Relaxed structures: Fm-3m MgS(100) on C2/m Zn2V2O7(110)

6 cells of MgS(100) on 3 of Zn2V2O7(110), with [03-1] along [1-1-2]; the film is strained by +2.4% and −4.9% in the plane and +1.1% along its normal. The learned potential PET-MAD placed the film on the substrate, for up to three pairs of terminations. DFT then relaxed up to 6 Å on each side of the interface, with the rest of the substrate held and the rest of the film rigid, and the same atoms of each slab alone.

The interface (42 Mg, 84 O, 42 S, 24 V and 24 Zn atoms), relaxed in r2SCAN+rVV10:
216
Lattice="-5.7481 5.263 0 -9.1547 -5.263 0 0 0 50.4" pbc="T T F"
O -9.551 -2.874 6.613
O -10.332 2.389 6.613
O -5.364 2.389 6.613
O -12.2 0.078 6.744
O -7.232 0.078 6.744
O -2.264 0.078 6.744
Zn -13.123 -1.596 7.253
Zn -8.156 -1.596 7.253
Zn -3.188 -1.596 7.253
V -10.653 -3.842 7.467
V -11.433 1.421 7.467
V -6.466 1.421 7.467
O -11.812 -2.806 8.221
O -6.844 -2.806 8.221
O -7.625 2.457 8.221
O -9.705 -4.514 8.783
O -10.486 0.749 8.783
O -5.518 0.749 8.783
O -8.774 -1.314 9.106
O -3.807 -1.314 9.106
O -4.587 3.949 9.106
V -9.703 -0.212 9.992
V -4.735 -0.212 9.992
V -5.516 5.05 9.992
Zn -7.332 -2.493 10.249
Zn -8.112 2.77 10.249
Zn -3.144 2.77 10.249
O -8.001 -4.298 10.795
O -11.06 -0.949 10.826
O -6.092 -0.949 10.826
O -8.781 0.965 10.795
O -3.814 0.965 10.795
O -6.872 4.314 10.826
O -8.579 -1.501 11.654
O -3.611 -1.5 11.654
O -4.392 3.762 11.654
O -10.809 -3.398 11.792
O -11.589 1.865 11.792
O -6.622 1.865 11.792
Zn -12.277 0.043 12.2
Zn -7.309 0.043 12.2
Zn -2.341 0.043 12.2
V -9.89 -2.191 12.56
V -4.923 -2.191 12.56
V -5.703 3.072 12.56
O -10.809 -1.103 13.489
O -5.841 -1.103 13.489
O -6.622 4.16 13.489
O -9.012 -3.089 13.775
O -9.793 2.174 13.775
O -4.825 2.174 13.775
O -12.964 0.188 14.061
O -7.997 0.188 14.061
O -3.029 0.188 14.061
V -8.135 -3.987 14.99
V -8.915 1.276 14.99
V -3.948 1.276 14.99
Zn -11.496 -0.958 15.35
Zn -6.529 -0.958 15.35
Zn -7.309 4.305 15.35
O -7.216 -2.78 15.758
O -7.997 2.483 15.758
O -3.029 2.483 15.758
O -9.46 -4.669 15.914
O -10.24 0.594 15.914
O -5.273 0.594 15.914
O -12.752 0.036 16.668
O -7.784 0.036 16.668
O -2.817 0.036 16.668
O -10.028 -1.853 16.824
O -5.061 -1.853 16.824
O -5.841 3.409 16.824
Zn -10.716 -3.676 17.231
Zn -11.496 1.587 17.231
Zn -6.529 1.587 17.231
V -14.077 -0.646 17.591
V -9.11 -0.646 17.591
V -4.142 -0.646 17.591
O -9.248 -4.821 18.52
O -10.028 0.442 18.52
O -5.061 0.442 18.52
O -13.2 -1.544 18.806
O -8.232 -1.544 18.806
O -3.264 -1.544 18.806
O -6.436 -3.53 19.093
O -7.216 1.733 19.093
O -2.249 1.733 19.093
V -7.354 -2.442 20.021
V -8.135 2.82 20.021
V -3.167 2.821 20.021
Zn -10.716 0.587 20.381
Zn -5.748 0.587 20.381
Zn -0.78 0.587 20.381
O -7.085 3.982 20.722
O -11.384 -1.26 20.751
O -8.65 -3.197 20.855
O -6.431 -1.325 20.891
O -9.48 2.197 20.908
O -4.423 2.159 21.062
O -9.1 -0.273 21.448
O -4.285 -0.324 21.631
O -1.934 1.582 21.747
O -6.927 1.497 21.767
O -11.918 1.393 22.018
Zn -4.98 -2.157 22.229
Zn -9.79 -2.112 22.162
O -14.077 -0.406 22.249
Zn -5.772 3.096 22.253
V -3.222 0.669 22.512
V -8.289 0.729 22.55
V -13.211 0.807 23.03
O -2.242 -0.676 23.154
O -9.13 1.871 23.447
O -8.531 -3.188 23.493
O -10.306 -0.89 23.649
O -7.635 -0.448 23.695
O -3.89 1.407 23.84
O -5.357 -1.816 24.179
O -6.183 2.824 24.304
O -12.556 0.136 24.536
V -7.213 4.187 24.65
V -6.736 -1.173 24.984
V -10.949 -0.495 25.104
O -0.533 0.19 25.092
Zn -9.724 2.566 25.292
Zn -5.007 1.67 25.424
Zn -9.262 -3.236 25.455
O -2.757 -1.252 25.771
O -7.528 -2.389 25.888
O -10.725 -2.007 25.926
O -6.266 0.15 25.924
O -10.027 0.759 25.873
S -4.032 1.703 27.485
Mg -2.82 -0.601 27.781
S -9.715 -4.417 27.924
S -5.056 -1.923 27.888
Mg -7.372 -3.066 27.95
Mg -10.88 -2.209 27.965
S -12.155 -0.085 27.971
Mg -6.367 0.259 27.998
Mg -9.796 1.09 27.991
S -7.371 2.498 28.031
S -8.597 -0.969 28.223
Mg -5.196 3.873 28.164
S -2.848 -0.495 30.507
Mg -9.714 -4.446 30.556
S -7.426 -3.165 30.638
S -10.954 -2.31 30.596
Mg -5.118 -1.857 30.578
Mg -12.029 -0.077 30.593
S -6.235 0.345 30.612
Mg -7.477 2.522 30.558
S -5.168 3.838 30.64
Mg -8.589 -0.974 30.669
S -9.749 1.225 30.65
Mg -4.018 1.641 30.743
S -9.728 -4.483 33.238
Mg -7.439 -3.167 33.238
Mg -10.881 -2.29 33.238
S -5.15 -1.851 33.238
S -8.592 -0.974 33.238
Mg -2.862 -0.536 33.238
S -12.034 -0.097 33.238
Mg -6.304 0.342 33.238
Mg -9.745 1.219 33.238
S -4.015 1.657 33.238
S -7.457 2.535 33.238
Mg -5.168 3.85 33.238
Mg -9.728 -4.483 35.856
S -7.439 -3.167 35.856
S -10.881 -2.29 35.856
Mg -5.15 -1.851 35.856
Mg -8.592 -0.974 35.856
S -2.862 -0.536 35.856
Mg -12.034 -0.097 35.856
S -6.304 0.342 35.856
S -9.745 1.219 35.856
Mg -4.015 1.657 35.856
Mg -7.457 2.535 35.856
S -5.168 3.85 35.856
S -9.728 -4.483 38.473
Mg -7.439 -3.167 38.473
Mg -10.881 -2.29 38.473
S -5.15 -1.851 38.473
S -8.592 -0.974 38.473
Mg -2.862 -0.536 38.473
S -12.034 -0.097 38.473
Mg -6.304 0.342 38.473
Mg -9.745 1.219 38.473
S -4.015 1.657 38.473
S -7.457 2.535 38.473
Mg -5.168 3.85 38.473
Mg -9.726 -4.481 41.143
S -7.441 -3.169 41.057
S -10.883 -2.291 41.057
Mg -5.149 -1.85 41.143
Mg -8.591 -0.973 41.143
S -2.864 -0.537 41.057
Mg -12.032 -0.096 41.143
S -6.306 0.34 41.057
S -9.748 1.217 41.057
Mg -4.013 1.659 41.143
Mg -7.455 2.536 41.143
S -5.17 3.849 41.057
Mg -7.442 -3.167 43.579
Mg -10.883 -2.29 43.579
Mg -2.864 -0.536 43.579
Mg -6.306 0.342 43.579
Mg -9.748 1.219 43.579
Mg -5.17 3.85 43.579
S -9.73 -4.485 43.773
S -5.153 -1.853 43.773
S -8.594 -0.976 43.773
S -12.036 -0.099 43.773
S -4.017 1.655 43.773
S -7.459 2.533 43.773

The strained slab of Fm-3m MgS(100) alone (42 Mg and 42 S atoms), relaxed in r2SCAN+rVV10:
84
Lattice="-5.7481 5.263 0 -9.1547 -5.263 0 0 0 30.24" pbc="T T F"
S -9.77 -4.499 7.189
S -5.193 -1.867 7.189
S -8.635 -0.99 7.189
S -12.077 -0.113 7.189
S -4.058 1.641 7.189
S -7.499 2.518 7.189
Mg -7.482 -3.184 7.388
Mg -10.924 -2.307 7.388
Mg -2.905 -0.552 7.388
Mg -6.346 0.325 7.388
Mg -9.789 1.202 7.388
Mg -5.212 3.833 7.388
Mg -9.769 -4.498 9.835
Mg -5.191 -1.867 9.836
Mg -8.633 -0.99 9.835
Mg -12.075 -0.113 9.835
Mg -4.056 1.642 9.836
Mg -7.498 2.519 9.836
S -7.48 -3.183 9.905
S -10.922 -2.305 9.905
S -2.903 -0.551 9.905
S -6.344 0.326 9.905
S -9.786 1.203 9.905
S -5.209 3.835 9.905
S -9.765 -4.497 12.503
Mg -7.477 -3.181 12.503
Mg -10.918 -2.304 12.503
S -5.188 -1.865 12.503
S -8.63 -0.988 12.503
Mg -2.899 -0.549 12.503
S -12.072 -0.111 12.503
Mg -6.341 0.328 12.503
Mg -9.783 1.205 12.503
S -4.053 1.643 12.503
S -7.494 2.521 12.503
Mg -5.206 3.836 12.503
Mg -9.765 -4.497 15.121
S -7.477 -3.181 15.121
S -10.918 -2.304 15.121
Mg -5.188 -1.865 15.121
Mg -8.63 -0.988 15.121
S -2.899 -0.549 15.121
Mg -12.072 -0.111 15.121
S -6.341 0.328 15.121
S -9.783 1.205 15.121
Mg -4.053 1.643 15.121
Mg -7.494 2.521 15.121
S -5.206 3.836 15.121
S -9.765 -4.497 17.738
Mg -7.477 -3.181 17.738
Mg -10.918 -2.304 17.738
S -5.188 -1.865 17.738
S -8.63 -0.988 17.738
Mg -2.899 -0.549 17.738
S -12.072 -0.111 17.738
Mg -6.341 0.328 17.738
Mg -9.783 1.205 17.738
S -4.053 1.643 17.738
S -7.494 2.521 17.738
Mg -5.206 3.836 17.738
S -7.479 -3.183 20.322
S -10.921 -2.305 20.322
S -2.902 -0.551 20.322
S -6.344 0.326 20.322
S -9.785 1.203 20.322
S -5.208 3.835 20.322
Mg -9.764 -4.495 20.408
Mg -5.186 -1.864 20.408
Mg -8.628 -0.987 20.408
Mg -12.07 -0.109 20.408
Mg -4.051 1.645 20.408
Mg -7.493 2.522 20.408
Mg -7.479 -3.181 22.844
Mg -10.921 -2.304 22.844
Mg -2.902 -0.549 22.844
Mg -6.344 0.328 22.844
Mg -9.785 1.205 22.844
Mg -5.208 3.836 22.844
S -9.768 -4.499 23.038
S -5.19 -1.867 23.038
S -8.632 -0.99 23.038
S -12.074 -0.113 23.038
S -4.055 1.642 23.038
S -7.497 2.519 23.038
